Relaxed surfaces of AgRb2SbO4 (P4/mmm)

Miller indices refer to the conventional cell with roughly a = 4.1 Å, c = 8.0 Å. A slab's termination, or an adsorbate's site, needn't be the most stable one. Unless it was free, the lattice is the bulk crystal's, which may come from another functional.

A (110) slab (4 Ag, 16 O, 8 Rb and 4 Sb atoms), relaxed in r2SCAN with the first 16 atoms held:
32
Lattice="5.7675 0 0 0 7.9696 0 0 0 25.9932" pbc="T T F"
Ag 2.884 0 10.834
Rb 0 1.955 10.834
O 2.884 2.028 10.834
Sb 2.884 3.985 10.834
O 2.884 5.942 10.834
Rb 0 6.014 10.834
O 1.442 3.985 12.276
O 4.326 3.985 12.276
Ag 0 0 13.718
O 0 2.028 13.718
Rb 2.884 1.955 13.718
Sb 0 3.985 13.718
O 0 5.942 13.718
Rb 2.884 6.014 13.718
O 1.442 3.985 15.159
O 4.326 3.985 15.159
Ag 0 0 7.898
Rb 2.884 1.919 7.89
O 0 1.974 7.873
O 0 5.996 7.873
Rb 2.884 6.051 7.89
Sb 0 3.985 8.013
O 1.504 3.985 9.316
O 4.264 3.985 9.316
O 2.884 1.973 16.491
O 2.884 5.996 16.491
Ag 2.884 0 16.561
Sb 2.884 3.985 16.574
Rb 0 1.972 17.159
Rb 0 5.998 17.159
O 1.563 3.985 17.966
O 4.205 3.985 17.966

A (100) slab (6 Ag, 24 O, 12 Rb and 6 Sb atoms), relaxed in r2SCAN with the first 22 atoms held:
48
Lattice="4.0783 0 0 0 15.9391 0 0 0 28.1348" pbc="T T F"
Rb 2.039 1.955 12.028
O 0 3.985 12.028
Rb 2.039 6.014 12.028
Rb 2.039 9.925 12.028
O 0 11.954 12.028
Rb 2.039 13.984 12.028
Ag 0 0 14.067
O 0 2.028 14.067
Sb 0 3.985 14.067
O 2.039 3.985 14.067
O 0 5.942 14.067
Ag 0 7.97 14.067
O 0 9.998 14.067
Sb 0 11.954 14.067
O 2.039 11.954 14.067
O 0 13.911 14.067
Rb 2.039 1.955 16.107
O 0 3.985 16.107
Rb 2.039 6.014 16.107
Rb 2.039 9.925 16.107
O 0 11.954 16.107
Rb 2.039 13.984 16.107
Rb 2.039 2.089 7.896
Rb 2.039 5.88 7.896
O 0 3.985 8.049
O 0 10.112 9.643
O 0 13.797 9.643
Ag 0 8.062 9.851
Ag 0 15.847 9.851
O 0 1.953 9.989
Sb 0 3.985 9.981
O 2.039 3.985 10.05
O 0 6.017 9.989
Sb 0 11.954 10.078
O 2.039 11.954 10.072
Sb 0 3.985 18.057
O 2.039 3.985 18.063
O 0 9.922 18.146
O 2.039 11.954 18.085
O 0 13.986 18.146
Sb 0 11.954 18.154
Ag 0 0.092 18.284
Ag 0 7.877 18.284
O 0 2.142 18.492
O 0 5.827 18.492
O 0 11.954 20.086
Rb 2.039 10.059 20.238
Rb 2.039 13.85 20.238

A (102) slab (8 Ag, 32 O, 16 Rb and 8 Sb atoms), relaxed in r2SCAN with the first 26 atoms held:
64
Lattice="8.1565 0 0 0 11.4036 0 0 0 27.3516" pbc="T T F"
Rb 2.039 5.477 12.224
Rb 6.117 5.477 12.224
Ag 0 2.653 12.251
Ag 4.078 2.653 12.251
Sb 0 8.354 12.251
O 2.039 8.354 12.251
Sb 4.078 8.354 12.251
O 6.117 8.354 12.251
Rb 2.039 11.231 12.277
Rb 6.117 11.231 12.277
O 0 4.07 13.701
O 4.078 4.07 13.701
O 0 6.896 13.676
O 4.078 6.896 13.676
O 0 9.722 13.65
O 4.078 9.722 13.65
Rb 2.039 2.56 15.074
Rb 6.117 2.56 15.074
Sb 0 5.437 15.101
O 2.039 5.437 15.101
Sb 4.078 5.437 15.101
O 6.117 5.437 15.101
Rb 2.039 8.314 15.128
Rb 6.117 8.314 15.128
Ag 0 11.139 15.101
Ag 4.078 11.139 15.101
Rb 6.119 2.078 7.451
O 0.035 0.283 7.738
O 4.046 0.282 7.738
Rb 2.041 2.24 8.079
O 6.116 4.629 8.303
Rb 6.117 8.559 9.143
Rb 2.039 8.27 9.243
Ag 4.75 5.656 9.419
Ag 7.483 5.656 9.419
O 2.04 11.078 9.565
O 6.118 11.346 9.595
Sb 0.018 11.366 9.566
Sb 4.062 11.365 9.566
O 0.194 1.556 10.582
O 3.886 1.556 10.581
O 0.091 7.066 10.796
O 3.987 7.066 10.796
O 4.137 9.817 10.76
O 8.098 9.817 10.76
O 4.136 3.975 16.592
O 8.097 3.975 16.592
O 0.092 6.726 16.555
O 3.987 6.726 16.556
O 0.191 0.832 16.771
O 3.884 0.832 16.771
Sb 0.016 2.426 17.785
Sb 4.06 2.426 17.785
O 6.116 2.445 17.756
O 2.038 2.713 17.787
Ag 4.752 8.135 17.932
Ag 7.485 8.135 17.932
Rb 2.039 5.521 18.108
Rb 6.117 5.232 18.209
O 6.118 9.161 19.049
Rb 2.036 0.151 19.278
O 0.032 2.108 19.614
O 4.043 2.107 19.614
Rb 6.116 0.31 19.897

A (210) slab (12 Ag, 48 O, 24 Rb and 12 Sb atoms), relaxed in r2SCAN:
96
Lattice="9.1193 0 0 0 15.9391 0 0 0 26.8432" pbc="T T F"
Rb 0.632 10.382 7.644
O 4.975 4.03 7.813
Rb 0.875 5.576 7.761
O 3.658 10.294 8.184
O 3.871 13.665 8.186
Ag 3.521 8.07 8.615
Ag 3.522 15.824 8.611
O 8.108 11.967 8.927
O 8.285 4.028 8.999
O 3.373 6.047 8.962
Sb 3.499 12.009 9.009
O 3.67 1.891 9.106
Sb 3.664 3.891 9.117
Rb 6.549 2.057 9.175
Rb 6.378 5.871 9.509
Rb 6.493 14.023 9.487
Rb 6.403 9.939 9.621
O 1.735 12.04 9.62
O 1.859 3.93 9.773
Ag 0.036 0.025 10.524
O 0.031 9.986 10.472
O 4.632 11.935 10.514
Ag 0.015 7.956 10.582
Sb 8.98 11.992 10.631
Sb 9.098 3.956 10.706
O 4.615 4.033 10.82
O 0.078 5.954 10.772
O 9.049 13.942 10.763
O 9.11 2.01 10.898
Rb 2.664 9.85 11.574
O 7.231 11.889 11.623
Rb 2.648 14.078 11.581
Rb 2.724 1.873 11.68
O 7.314 4.01 11.729
Rb 2.746 6.073 11.665
O 5.382 10 12.34
O 5.415 13.901 12.303
Ag 5.529 0.008 12.35
Ag 5.526 7.96 12.403
O 0.905 11.9 12.366
O 0.99 4.002 12.52
Sb 5.466 11.957 12.528
O 5.464 2.022 12.644
Sb 5.543 3.977 12.604
O 5.498 5.943 12.656
O 3.602 11.968 13.269
Rb 8.253 6.06 13.44
Rb 8.202 9.87 13.368
Rb 8.161 14.03 13.403
Rb 8.213 1.9 13.475
O 3.693 3.998 13.574
O 1.831 9.992 14.199
Sb 1.753 11.947 14.239
O 1.797 13.913 14.187
Sb 1.829 3.987 14.315
O 6.305 11.971 14.323
Ag 1.769 15.93 14.44
O 1.913 2.031 14.503
O 6.391 3.93 14.477
O 1.88 5.931 14.54
Ag 1.767 7.978 14.493
O 9.101 11.98 15.114
O 0.064 3.92 15.22
Rb 4.572 9.842 15.163
Rb 4.55 14.043 15.179
Rb 4.632 1.881 15.269
Rb 4.647 6.109 15.262
O 7.305 9.979 15.945
O 2.681 12.003 16.023
O 7.365 5.973 16.08
Sb 7.317 11.926 16.137
O 7.218 13.923 16.072
Sb 7.435 4.022 16.213
O 2.663 3.966 16.329
Ag 7.26 7.995 16.319
Ag 7.28 15.925 16.261
O 7.264 2.016 16.371
O 5.436 11.899 17.07
Rb 0.892 1.969 17.223
O 5.56 4.071 17.223
Rb 0.918 13.84 17.334
Rb 0.802 6.053 17.356
O 3.626 9.86 17.737
Rb 0.747 10.026 17.668
Sb 3.632 11.861 17.726
Sb 3.796 4.039 17.835
O 8.13 11.997 17.844
O 8.306 3.997 17.916
O 3.922 14.016 17.882
Ag 3.774 0.1 18.229
Ag 3.773 7.855 18.232
O 3.638 2.325 18.659
O 3.425 5.695 18.658
O 2.321 11.999 19.031
Rb 6.42 13.546 19.082
Rb 6.664 2.412 19.199
